Relaxed structures from a DFT study of interstitial N at the coincidence interface of Si-terminated NiSi2(111) with Si-terminated 3C-SiC(111)

They can include metastable forms and reference structures, such as a clean host or a free molecule. Learned potentials proposed many of the starting structures, and made any amorphous part.

A periodic cell (C52NNi36Si124), relaxed in r2SCAN with the first 53 atoms held:
213
Lattice="11.424 0 0 -5.712 9.8935 0 0 0 22.908" pbc="T T T"
Ni 3.898 2.085 0.01
Ni 7.672 2.325 0.01
Ni 5.577 5.473 0.01
Ni 0.246 2.235 0.47
Ni -3.891 8.561 0.47
Ni 3.656 8.981 0.47
Ni -1.801 5.4 0.63
Ni 1.938 5.625 0.63
Ni -0.126 8.751 0.63
Si 2.005 0.93 0.915
Si 9.618 1.262 0.915
Si 5.524 7.69 0.915
Si 5.745 1.11 0.989
Si 3.809 4.361 0.989
Si 7.593 4.412 0.989
Si 0.129 4.414 1.189
Si -1.945 7.572 1.189
Si 1.827 7.79 1.189
Si -5.708 9.89 19.834
Si 3.042 0.821 20.099
Si 6.178 1.5 20.095
Si 9.194 2.215 20.099
Si 0.776 2.957 20.073
Si 3.931 3.791 20.095
Si 7.038 4.592 20.095
Si -1.379 5.365 20.126
Si 1.758 6.009 20.126
Si 4.911 6.846 20.099
Si -3.531 7.741 20.073
Si -0.368 8.403 20.126
Si 2.766 9.079 20.073
C 9.785 0.465 20.57
C 1.231 1.185 20.57
C 6.131 8.233 20.57
C 4.431 2.074 20.747
C 7.415 2.792 20.747
C -1.005 3.548 20.674
C 2.133 4.172 20.678
C 5.301 5.017 20.747
C -3.157 5.958 20.678
C 0.004 6.592 20.711
C 3.144 7.24 20.674
C -2.128 8.987 20.674
C 1.035 9.646 20.678
Si -5.708 9.89 22.236
Si 5.716 3.294 22.285
Si -1.512 3.404 22.504
Si 1.989 3.573 22.499
Si -3.604 6.383 22.499
Si 3.522 6.873 22.504
Si -1.999 9.499 22.504
Si 1.626 9.821 22.499
Si 0.004 6.592 22.613
Si 3.834 2.182 2.427
Si 7.633 2.221 2.426
Si 5.688 5.499 2.43
Si 0.05 2.201 2.69
Si -3.825 8.769 2.687
Si 3.783 8.832 2.678
Si -1.867 5.477 2.82
Si 1.915 5.543 2.816
Si -0.036 8.783 2.815
Ni 5.737 1.143 3.344
Ni 3.842 4.364 3.341
Ni 7.573 4.386 3.337
Ni 5.654 7.644 3.349
Ni 2 1.106 3.373
Ni 9.487 1.153 3.355
Ni 0.043 4.385 3.538
Ni -1.936 7.679 3.537
Ni 1.909 7.743 3.533
Si 0.013 0.01 4.088
Si 5.71 3.295 4.103
Si 7.559 6.586 4.143
Si 7.62 0.044 4.201
Si -1.895 3.297 4.155
Si 1.949 3.285 4.204
Si 3.794 6.593 4.191
Si -1.88 9.889 4.205
Si 0.01 6.605 4.252
Si 1.946 1.133 5.739
Si 5.704 1.117 5.687
Si 9.521 1.091 5.715
Si 3.826 4.429 5.681
Si 7.613 4.38 5.666
Si 5.694 7.718 5.71
Si 0.034 4.38 5.818
Si -1.946 7.705 5.817
Si 1.916 7.748 5.813
Ni 0.043 0.032 6.38
Ni -1.867 3.278 6.45
Ni 5.709 3.308 6.402
Ni 7.585 6.575 6.438
Ni 7.565 0.012 6.547
Ni 1.948 3.375 6.543
Ni 0.016 6.619 6.532
Ni 3.779 6.64 6.521
Ni -1.889 9.867 6.545
Si -1.935 5.486 7.145
Si 5.683 5.494 7.135
Si 3.828 2.197 7.168
Si 7.617 2.236 7.154
Si 3.879 8.903 7.335
Si 0.073 2.155 7.403
Si 1.921 5.553 7.388
Si -3.869 8.775 7.383
Si -0.011 8.794 7.397
Si 5.703 3.302 8.747
Si -1.813 3.218 8.766
Si 7.502 6.536 8.785
Si -0.012 6.627 8.798
Si 7.534 0.025 8.901
Si 2.022 3.377 8.889
Si 3.728 6.763 8.868
Si -1.946 9.8 8.9
Ni -2.044 5.385 9.327
Ni 5.554 5.479 9.334
Ni 3.887 2.154 9.369
Ni 7.608 2.249 9.366
Ni 3.783 8.991 9.637
Ni -3.82 8.602 9.749
Ni 1.908 5.701 9.812
Ni -0.131 8.709 9.83
Ni 0.223 2.366 9.865
Si 7.412 4.4 10.201
Si 5.752 1.164 10.273
Si 9.472 1.416 10.349
Si 3.831 4.326 10.262
Si 0.02 4.581 10.274
Si 5.53 7.494 10.335
Si 0.038 0.028 10.358
Si 2.21 1.04 10.372
Si -1.864 7.341 10.482
Si 1.928 7.94 10.472
N -1.245 5.569 11.06
Si 0.791 3.035 12.527
Si 1.771 6.067 12.46
Si -0.433 8.379 12.485
Si 2.992 0.809 12.611
Si 6.11 1.478 12.586
Si 9.212 2.175 12.6
Si 3.945 3.843 12.571
Si 7.086 4.542 12.57
Si 4.934 6.88 12.59
Si -3.419 7.644 12.577
Si 2.613 9.01 12.583
Si -1.34 5.338 12.741
Si 5.712 9.876 12.676
C 2.157 4.295 13.135
C 9.635 0.41 13.226
C 4.359 2.053 13.172
C 7.458 2.739 13.165
C -0.94 3.526 13.192
C 5.321 5.075 13.16
C -3.077 5.848 13.24
C 0.031 6.606 13.192
C 3.135 7.276 13.18
C 6.239 8.121 13.233
C -2.171 8.942 13.178
C 0.876 9.609 13.187
C 1.257 1.304 13.251
Si 9.645 0.456 15.099
Si 1.295 1.29 15.11
Si 4.379 2.037 15.082
Si 7.465 2.763 15.081
Si -0.904 3.533 15.087
Si 2.173 4.304 15.059
Si 5.293 5.069 15.077
Si -3.079 5.845 15.121
Si 0.03 6.609 15.082
Si 3.1 7.31 15.069
Si 6.198 8.111 15.106
Si -2.174 8.902 15.072
Si 0.881 9.617 15.086
C 4.844 0.261 15.694
C 7.9 0.988 15.699
C -0.48 1.769 15.672
C 2.622 2.549 15.697
C 5.713 3.291 15.688
C 8.774 4.051 15.697
C 0.421 4.814 15.683
C 3.519 5.549 15.681
C 6.605 6.338 15.717
C -1.738 7.119 15.689
C 1.346 7.846 15.699
C 4.409 8.575 15.663
C -3.922 9.405 15.669
Si -0.477 1.77 17.541
Si 4.412 8.582 17.537
Si -3.927 9.41 17.54
Si 4.839 0.259 17.593
Si 7.908 0.982 17.591
Si 2.616 2.549 17.589
Si 5.714 3.292 17.593
Si 8.78 4.049 17.597
Si 0.417 4.813 17.59
Si 3.522 5.562 17.587
Si 6.612 6.347 17.601
Si -1.739 7.124 17.594
Si 1.342 7.84 17.597
C 5.715 9.885 18.011
C 3.085 0.795 18.19
C 6.152 1.514 18.204
C 9.193 2.263 18.192
C 0.826 3.03 18.174
C 3.955 3.802 18.203
C 7.036 4.56 18.206
C -1.34 5.34 18.213
C 1.758 6.052 18.214
C 4.86 6.817 18.191
C -3.491 7.655 18.177
C -0.406 8.38 18.215
C 2.676 9.087 18.178

A periodic cell (C52NNi36Si124), relaxed in r2SCAN with the first 53 atoms held:
213
Lattice="11.424 0 0 -5.712 9.8935 0 0 0 22.908" pbc="T T T"
Ni 3.898 2.085 0.01
Ni 7.672 2.325 0.01
Ni 5.577 5.473 0.01
Ni 0.246 2.235 0.47
Ni -3.891 8.561 0.47
Ni 3.656 8.981 0.47
Ni -1.801 5.4 0.63
Ni 1.938 5.625 0.63
Ni -0.126 8.751 0.63
Si 2.005 0.93 0.915
Si 9.618 1.262 0.915
Si 5.524 7.69 0.915
Si 5.745 1.11 0.989
Si 3.809 4.361 0.989
Si 7.593 4.412 0.989
Si 0.129 4.414 1.189
Si -1.945 7.572 1.189
Si 1.827 7.79 1.189
Si -5.708 9.89 19.834
Si 3.042 0.821 20.099
Si 6.178 1.5 20.095
Si 9.194 2.215 20.099
Si 0.776 2.957 20.073
Si 3.931 3.791 20.095
Si 7.038 4.592 20.095
Si -1.379 5.365 20.126
Si 1.758 6.009 20.126
Si 4.911 6.846 20.099
Si -3.531 7.741 20.073
Si -0.368 8.403 20.126
Si 2.766 9.079 20.073
C 9.785 0.465 20.57
C 1.231 1.185 20.57
C 6.131 8.233 20.57
C 4.431 2.074 20.747
C 7.415 2.792 20.747
C -1.005 3.548 20.674
C 2.133 4.172 20.678
C 5.301 5.017 20.747
C -3.157 5.958 20.678
C 0.004 6.592 20.711
C 3.144 7.24 20.674
C -2.128 8.987 20.674
C 1.035 9.646 20.678
Si -5.708 9.89 22.236
Si 5.716 3.294 22.285
Si -1.512 3.404 22.504
Si 1.989 3.573 22.499
Si -3.604 6.383 22.499
Si 3.522 6.873 22.504
Si -1.999 9.499 22.504
Si 1.626 9.821 22.499
Si 0.004 6.592 22.613
Si 3.845 2.147 2.416
Si 7.645 2.199 2.431
Si 5.704 5.464 2.42
Si 0.064 2.164 2.687
Si -3.794 8.709 2.684
Si 3.802 8.799 2.694
Si -1.846 5.438 2.819
Si 1.929 5.508 2.817
Si -0.011 8.743 2.822
Ni 2.022 1.037 3.333
Ni 5.746 1.115 3.329
Ni 3.865 4.315 3.319
Ni 7.586 4.36 3.339
Ni 9.5 1.144 3.383
Ni 5.705 7.583 3.351
Ni 0.06 4.345 3.55
Ni -1.907 7.632 3.559
Ni 1.918 7.696 3.565
Si -5.684 9.85 4.045
Si 1.974 3.212 4.133
Si 5.741 3.256 4.109
Si 3.827 6.539 4.148
Si 7.627 0.01 4.199
Si -1.89 3.286 4.203
Si 7.61 6.528 4.211
Si -1.849 9.842 4.202
Si 0.021 6.556 4.301
Si 3.867 4.338 5.649
Si 1.97 1.011 5.693
Si 5.74 1.047 5.69
Si 7.652 4.318 5.689
Si 5.755 7.618 5.716
Si 9.533 1.053 5.758
Si 0.062 4.321 5.829
Si -1.878 7.627 5.856
Si 1.944 7.686 5.863
Ni -5.665 9.825 6.298
Ni 1.987 3.227 6.423
Ni 5.756 3.244 6.406
Ni 3.84 6.532 6.432
Ni -1.847 3.278 6.533
Ni -1.847 9.787 6.532
Ni 1.877 9.857 6.507
Ni -3.737 6.478 6.554
Ni 0.032 6.541 6.618
Si 3.877 2.114 7.134
Si 7.649 2.14 7.213
Si 1.973 5.406 7.216
Si 5.719 5.422 7.154
Si 0.087 2.052 7.262
Si -3.861 8.735 7.319
Si 3.877 8.791 7.279
Si -1.848 5.425 7.431
Si 0.064 8.727 7.494
Si 2.042 3.188 8.772
Si 5.772 3.175 8.753
Si 3.841 6.55 8.774
Si -1.769 3.237 8.851
Si 7.659 6.404 8.907
Si 0.015 6.468 8.932
Si -1.939 9.681 8.87
Ni 3.922 2.037 9.336
Ni 7.66 2.143 9.443
Ni 5.711 5.335 9.353
Ni 0.209 2.105 9.542
Ni 2.013 5.39 9.452
Ni 3.878 8.804 9.496
Si 1.87 9.751 9.455
Ni -3.881 8.572 9.623
Ni -1.76 5.304 9.881
Ni -0.188 8.579 9.902
Si 3.894 4.198 10.219
Si 2.201 0.968 10.303
Si 5.727 1.107 10.317
Si 9.582 1.372 10.294
Si 7.547 4.301 10.288
Si 5.538 7.369 10.315
Si 5.757 9.812 10.319
Si 0.269 4.207 10.371
Si -2.105 7.475 10.482
Si 1.654 7.28 10.602
N 2.504 8.803 10.934
Si -1.372 5.329 12.448
Si -0.444 8.398 12.472
Si 0.01 0.011 12.647
Si 2.987 0.835 12.583
Si 6.103 1.491 12.606
Si 9.228 2.19 12.577
Si 0.798 3.166 12.562
Si 3.943 3.879 12.566
Si 7.068 4.546 12.589
Si 1.734 6.178 12.646
Si 4.929 6.905 12.599
Si -3.408 7.645 12.59
Si 2.642 9.091 12.655
C 9.656 0.451 13.236
C 1.256 1.37 13.201
C 4.346 2.079 13.17
C 7.462 2.742 13.169
C -0.962 3.558 13.162
C 2.174 4.381 13.17
C 5.309 5.098 13.169
C -3.075 5.843 13.191
C -0.068 6.606 13.167
C 3.138 7.356 13.243
C 6.246 8.15 13.225
C -2.173 8.971 13.179
C 0.882 9.619 13.203
Si 9.656 0.486 15.11
Si 1.291 1.326 15.083
Si 4.371 2.057 15.08
Si 7.466 2.771 15.083
Si -0.921 3.567 15.06
Si 2.179 4.344 15.082
Si 5.29 5.088 15.082
Si -3.07 5.848 15.085
Si -0.037 6.605 15.066
Si 3.101 7.343 15.108
Si 6.197 8.133 15.099
Si -2.181 8.925 15.069
Si 0.868 9.626 15.094
C 4.837 0.28 15.697
C 7.899 0.996 15.703
C -0.478 1.801 15.66
C 2.617 2.575 15.692
C 5.711 3.304 15.685
C 8.769 4.065 15.693
C 0.408 4.832 15.678
C 3.524 5.578 15.703
C 6.61 6.353 15.7
C -1.765 7.136 15.693
C 1.317 7.846 15.689
C 4.415 8.604 15.679
C -3.929 9.436 15.656
Si -0.476 1.789 17.535
Si 4.415 8.598 17.545
Si -3.931 9.428 17.532
Si 4.835 0.271 17.594
Si 7.907 0.989 17.593
Si 2.613 2.562 17.588
Si 5.713 3.301 17.592
Si 8.777 4.059 17.592
Si 0.409 4.824 17.587
Si 3.524 5.576 17.599
Si 6.615 6.357 17.591
Si -1.752 7.134 17.594
Si 1.328 7.843 17.593
C 0.004 0.009 18.011
C 3.082 0.806 18.189
C 6.151 1.522 18.205
C 9.192 2.273 18.19
C 0.824 3.042 18.173
C 3.954 3.811 18.204
C 7.035 4.569 18.203
C -1.345 5.349 18.213
C 1.754 6.059 18.214
C 4.865 6.829 18.193
C -3.498 7.669 18.175
C -0.414 8.388 18.216
C 2.671 9.09 18.175

A slab (C52NNi36Si124), relaxed in r2SCAN with the first 53 atoms held:
213
Lattice="11.424 0 0 -5.712 9.8935 0 0 0 33.66" pbc="T T F"
Si -5.708 9.89 13.763
Si 3.042 0.821 14.028
Si 6.178 1.5 14.024
Si 9.194 2.215 14.028
Si 0.776 2.957 14.002
Si 3.931 3.791 14.024
Si 7.038 4.592 14.024
Si 4.911 6.846 14.028
Si -3.531 7.741 14.002
Si 2.766 9.078 14.002
Si -1.379 5.365 14.056
Si 1.758 6.009 14.056
Si -0.368 8.403 14.056
C 9.785 0.465 14.499
C 1.231 1.185 14.499
C 6.131 8.232 14.499
C -1.005 3.548 14.603
C 2.133 4.172 14.607
C -3.157 5.958 14.607
C 0.004 6.592 14.64
C 3.144 7.24 14.603
C -2.128 8.987 14.603
C 1.035 9.646 14.607
C 4.431 2.074 14.676
C 7.415 2.792 14.676
C 5.301 5.017 14.676
Si 5.716 3.294 16.214
Si -5.708 9.89 16.165
Si -1.512 3.404 16.433
Si 1.989 3.573 16.428
Si -3.604 6.382 16.428
Si 3.522 6.873 16.433
Si -1.999 9.499 16.433
Si 1.626 9.821 16.428
Si 0.004 6.592 16.542
Ni 3.898 2.085 16.847
Ni 7.672 2.324 16.847
Ni 5.577 5.473 16.847
Ni 0.246 2.234 17.307
Ni -3.891 8.561 17.307
Ni 3.656 8.981 17.307
Ni -1.802 5.4 17.468
Ni 1.938 5.625 17.468
Ni -0.126 8.751 17.468
Si 2.005 0.93 17.752
Si 5.745 1.109 17.826
Si 9.618 1.262 17.752
Si 3.809 4.361 17.826
Si 7.593 4.412 17.826
Si 5.524 7.69 17.752
Si 0.129 4.414 18.026
Si -1.945 7.572 18.026
Si 1.827 7.79 18.026
N 0.447 4.825 5.521
Si -0.006 0.024 6.456
Si 3.074 0.794 6.48
Si 6.154 1.52 6.531
Si 0.816 3.314 6.538
Si 7.074 4.551 6.493
Si -1.052 5.255 6.537
Si 1.564 5.899 6.542
Si 4.823 6.821 6.461
Si -3.486 7.602 6.458
Si 2.608 9.101 6.473
Si 9.22 2.274 6.551
Si 3.972 3.807 6.566
Si -0.439 8.378 6.55
C 1.292 1.375 6.954
C -2.968 5.81 6.973
C 3.002 7.271 6.958
C 6.156 8.118 7.026
C 9.65 0.475 7.062
C 4.4 2.027 7.113
C 7.469 2.78 7.116
C 5.312 5.073 7.092
C -2.206 8.899 7.067
C 0.877 9.639 7.106
C -0.932 3.506 7.218
C 2.268 4.296 7.236
C -0.016 6.665 7.233
Si 1.305 1.311 8.926
Si 3.052 7.314 8.933
Si 6.162 8.116 8.93
Si 9.658 0.485 8.965
Si 4.394 2.026 9.016
Si 7.471 2.785 9.017
Si 5.293 5.075 8.997
Si -3.03 5.831 8.951
Si -2.193 8.887 8.972
Si 0.882 9.63 9.01
Si -0.901 3.541 9.062
Si 2.217 4.309 9.082
Si -0.004 6.617 9.079
C 4.384 8.581 9.521
C -3.949 9.414 9.521
C 4.837 0.248 9.614
C 7.911 0.999 9.61
C -0.456 1.767 9.574
C 2.631 2.531 9.627
C 5.715 3.297 9.624
C 8.78 4.065 9.632
C 3.532 5.582 9.626
C 6.629 6.347 9.565
C -1.76 7.118 9.627
C 1.334 7.857 9.631
C 0.432 4.821 9.655
Si 4.405 8.583 11.425
Si -3.941 9.414 11.425
Si 4.836 0.253 11.516
Si 7.916 0.987 11.508
Si -0.464 1.764 11.452
Si 2.616 2.534 11.517
Si 5.714 3.296 11.522
Si 8.778 4.061 11.525
Si 0.42 4.816 11.543
Si 3.532 5.581 11.522
Si 6.625 6.355 11.486
Si -1.755 7.124 11.525
Si 1.344 7.846 11.528
C 5.71 9.879 11.926
C 3.08 0.784 12.112
C 6.153 1.512 12.127
C 9.201 2.267 12.111
C 0.829 3.025 12.107
C 3.951 3.805 12.128
C 7.035 4.57 12.129
C 4.873 6.828 12.103
C -3.5 7.664 12.092
C -0.409 8.378 12.144
C 2.68 9.09 12.1
C -1.341 5.345 12.152
C 1.763 6.059 12.152
Si 3.833 2.17 19.266
Si 7.633 2.228 19.266
Si 5.681 5.489 19.267
Si 0.051 2.205 19.526
Si -3.822 8.747 19.526
Si 3.781 8.831 19.526
Si -1.876 5.471 19.664
Si 1.915 5.53 19.665
Si -0.032 8.783 19.665
Ni 1.982 1.08 20.199
Ni 5.742 1.162 20.189
Ni 9.499 1.174 20.199
Ni 3.848 4.34 20.19
Ni 7.549 4.389 20.188
Ni 5.659 7.636 20.199
Ni 0.032 4.373 20.397
Ni -1.939 7.679 20.397
Ni 1.91 7.734 20.396
Si 0 0 20.92
Si 3.842 0.016 21.035
Si 7.623 0.061 21.032
Si 1.951 3.262 21.033
Si 9.49 3.32 21.034
Si 3.804 6.559 21.036
Si 7.561 6.572 21.031
Si 5.712 3.299 21.052
Si 0 6.596 21.107
Si 1.944 1.106 22.548
Si 5.726 1.141 22.55
Si 9.503 1.131 22.547
Si 7.581 4.389 22.549
Si 5.702 7.665 22.547
Si 3.841 4.371 22.55
Si 0.013 4.391 22.674
Si -1.912 7.697 22.674
Si 1.913 7.71 22.674
Ni 0.003 0.004 23.247
Ni 3.839 0.024 23.363
Ni 7.613 0.037 23.367
Ni 1.939 3.292 23.367
Ni 5.715 3.302 23.413
Ni 9.493 3.317 23.362
Ni 0.004 6.6 23.415
Ni 3.815 6.566 23.363
Ni 7.594 6.577 23.365
Si -0.001 2.198 24.094
Si -3.809 8.803 24.093
Si 3.816 8.799 24.094
Si 3.819 2.202 24.183
Si 7.614 2.213 24.182
Si -1.917 5.504 24.162
Si 1.912 5.486 24.163
Si 5.708 5.493 24.183
Si 0.012 8.811 24.162
Si 0.002 0.005 25.658
Si 3.824 0.018 25.733
Si 7.61 0.022 25.734
Si 1.926 3.302 25.735
Si 9.505 3.308 25.733
Si 3.814 6.583 25.733
Si 7.608 6.586 25.732
Si 5.714 3.303 25.767
Si 0.003 6.601 25.767
Ni 0.001 2.199 26.367
Ni -1.908 5.502 26.441
Ni 1.91 5.496 26.443
Ni -3.809 8.804 26.366
Ni 0.006 8.805 26.442
Ni 3.816 8.801 26.368
Ni 3.813 2.203 26.472
Ni 7.619 2.207 26.471
Ni 5.713 5.501 26.471
Si 1.893 1.097 27.111
Si 9.535 1.097 27.111
Si -0.001 4.387 27.125
Si -1.914 7.71 27.124
Si 1.921 7.705 27.125
Si 5.714 7.716 27.111
Si 5.716 1.105 27.174
Si 3.81 4.401 27.175
Si 7.617 4.404 27.173

A slab (C52NNi36Si124, net moment 1 μB), relaxed in r2SCAN with the first 53 atoms held:
213
Lattice="11.424 0 0 -5.712 9.8935 0 0 0 33.66" pbc="T T F"
Si -5.708 9.89 13.763
Si 3.042 0.821 14.028
Si 6.178 1.5 14.024
Si 9.194 2.215 14.028
Si 0.776 2.957 14.002
Si 3.931 3.791 14.024
Si 7.038 4.592 14.024
Si 4.911 6.846 14.028
Si -3.531 7.741 14.002
Si 2.766 9.078 14.002
Si -1.379 5.365 14.056
Si 1.758 6.009 14.056
Si -0.368 8.403 14.056
C 9.785 0.465 14.499
C 1.231 1.185 14.499
C 6.131 8.232 14.499
C -1.005 3.548 14.603
C 2.133 4.172 14.607
C -3.157 5.958 14.607
C 0.004 6.592 14.64
C 3.144 7.24 14.603
C -2.128 8.987 14.603
C 1.035 9.646 14.607
C 4.431 2.074 14.676
C 7.415 2.792 14.676
C 5.301 5.017 14.676
Si 5.716 3.294 16.214
Si -5.708 9.89 16.165
Si -1.512 3.404 16.433
Si 1.989 3.573 16.428
Si -3.604 6.382 16.428
Si 3.522 6.873 16.433
Si -1.999 9.499 16.433
Si 1.626 9.821 16.428
Si 0.004 6.592 16.542
Ni 3.898 2.085 16.847
Ni 7.672 2.324 16.847
Ni 5.577 5.473 16.847
Ni 0.246 2.234 17.307
Ni -3.891 8.561 17.307
Ni 3.656 8.981 17.307
Ni -1.802 5.4 17.468
Ni 1.938 5.625 17.468
Ni -0.126 8.751 17.468
Si 2.005 0.93 17.752
Si 5.745 1.109 17.826
Si 9.618 1.262 17.752
Si 3.809 4.361 17.826
Si 7.593 4.412 17.826
Si 5.524 7.69 17.752
Si 0.129 4.414 18.026
Si -1.945 7.572 18.026
Si 1.827 7.79 18.026
Si 0.005 0.001 6.5
Si 3.084 0.756 6.508
Si 6.155 1.518 6.527
Si 9.226 2.284 6.51
Si 0.883 3.054 6.504
Si 3.957 3.802 6.524
Si 7.037 4.558 6.528
Si -1.316 5.332 6.507
Si 1.752 6.083 6.508
Si 4.836 6.839 6.506
Si -3.506 7.597 6.504
Si -0.429 8.365 6.508
Si 2.635 9.124 6.504
C 9.665 0.5 7.077
C 1.322 1.275 7.076
C 4.395 2.024 7.107
C 7.472 2.783 7.112
C -0.88 3.555 7.082
C 2.198 4.315 7.103
C 5.279 5.068 7.107
C -3.071 5.828 7.105
C 0.001 6.592 7.102
C 3.073 7.345 7.082
C 6.158 8.114 7.073
C -2.188 8.869 7.081
C 0.881 9.631 7.103
Si 9.664 0.496 8.978
Si 1.319 1.276 8.977
Si 4.394 2.026 9.012
Si 7.473 2.783 9.015
Si -0.883 3.556 8.985
Si 2.194 4.315 9.007
Si 5.28 5.071 9.011
Si -3.066 5.834 9.008
Si 0.002 6.591 9.006
Si 3.075 7.341 8.985
Si 6.163 8.114 8.976
Si -2.184 8.875 8.985
Si 0.881 9.627 9.007
C 4.839 0.248 9.614
C 7.91 0.998 9.61
C -0.452 1.782 9.562
C 2.631 2.542 9.609
C 5.715 3.293 9.624
C 8.791 4.057 9.616
C 0.432 4.819 9.616
C 3.518 5.576 9.615
C 6.605 6.344 9.608
C -1.747 7.106 9.616
C 1.324 7.849 9.616
C 4.395 8.602 9.562
C -3.934 9.392 9.561
Si -0.465 1.776 11.446
Si 4.409 8.594 11.446
Si -3.933 9.406 11.445
Si 4.837 0.254 11.516
Si 7.914 0.986 11.508
Si 2.618 2.545 11.508
Si 5.715 3.294 11.522
Si 8.787 4.053 11.517
Si 0.42 4.815 11.52
Si 3.523 5.575 11.517
Si 6.615 6.352 11.507
Si -1.744 7.12 11.52
Si 1.334 7.841 11.52
C -5.708 9.89 11.932
C 3.082 0.79 12.111
C 6.154 1.511 12.128
C 9.202 2.265 12.111
C 0.831 3.031 12.1
C 3.953 3.806 12.129
C 7.04 4.565 12.128
C -1.337 5.341 12.145
C 1.758 6.057 12.145
C 4.864 6.827 12.111
C -3.494 7.657 12.099
C -0.41 8.378 12.145
C 2.674 9.089 12.1
Si 3.837 2.167 19.253
Si 7.634 2.23 19.265
Si 5.684 5.484 19.266
Si 0.054 2.204 19.524
Si -3.817 8.744 19.524
Si 3.783 8.828 19.527
Si -1.871 5.47 19.668
Si 1.924 5.524 19.668
Si -0.027 8.789 19.669
Ni 1.993 1.081 20.174
Ni 5.74 1.174 20.192
Ni 9.499 1.173 20.194
Ni 3.861 4.324 20.192
Ni 7.551 4.387 20.185
Ni 5.664 7.63 20.193
Ni 0.038 4.365 20.4
Ni -1.937 7.682 20.4
Ni 1.915 7.731 20.401
Si 0.011 0.002 20.889
Si 3.847 0.022 21.037
Si 7.617 0.065 21.025
Si 1.961 3.256 21.035
Si 9.488 3.319 21.038
Si 3.812 6.543 21.029
Si 7.566 6.564 21.035
Si 5.726 3.303 21.093
Si 0.002 6.592 21.108
Si 1.957 1.107 22.525
Si 9.497 1.132 22.543
Si 5.704 7.65 22.543
Si 5.727 1.159 22.567
Si 3.862 4.354 22.566
Si 7.591 4.39 22.558
Si 0.018 4.382 22.682
Si -1.911 7.696 22.682
Si 1.909 7.702 22.679
Ni 0.024 0.009 23.18
Ni 7.597 0.044 23.346
Ni 3.818 6.537 23.341
Ni 3.839 0.03 23.364
Ni 1.949 3.278 23.368
Ni 9.495 3.314 23.358
Ni -0.002 6.59 23.413
Ni 7.598 6.572 23.361
Ni 5.75 3.316 23.487
Si 3.819 8.793 23.998
Si -0.001 2.187 24.1
Si -3.813 8.8 24.099
Si 3.836 2.205 24.212
Si -1.928 5.492 24.184
Si 1.916 5.477 24.169
Si 0.012 8.81 24.168
Si 7.647 2.191 24.272
Si 5.711 5.522 24.271
Si 5.697 9.88 25.533
Si 3.795 0.029 25.741
Si 7.59 0.03 25.744
Si 1.926 3.259 25.742
Si 9.511 3.299 25.746
Si 3.815 6.547 25.741
Si 7.611 6.585 25.747
Si 0 6.591 25.759
Si 5.758 3.322 25.859
Ni 3.742 8.747 26.177
Ni -0.013 2.14 26.375
Ni 1.894 5.444 26.438
Ni -1.896 5.5 26.45
Ni -3.858 8.81 26.373
Ni -0.038 8.806 26.436
Ni 3.837 2.209 26.496
Ni 7.683 2.171 26.588
Ni 5.721 5.565 26.588
Si 1.889 1.088 27.144
Si -0.01 4.338 27.113
Si -1.953 7.713 27.113
Si 1.864 7.664 27.113
Si 5.731 1.091 27.212
Si 3.812 4.407 27.212
Si 7.64 4.41 27.235
Si 9.736 0.818 27.395
Si 5.583 8.013 27.396
N 4.435 9.15 28.087
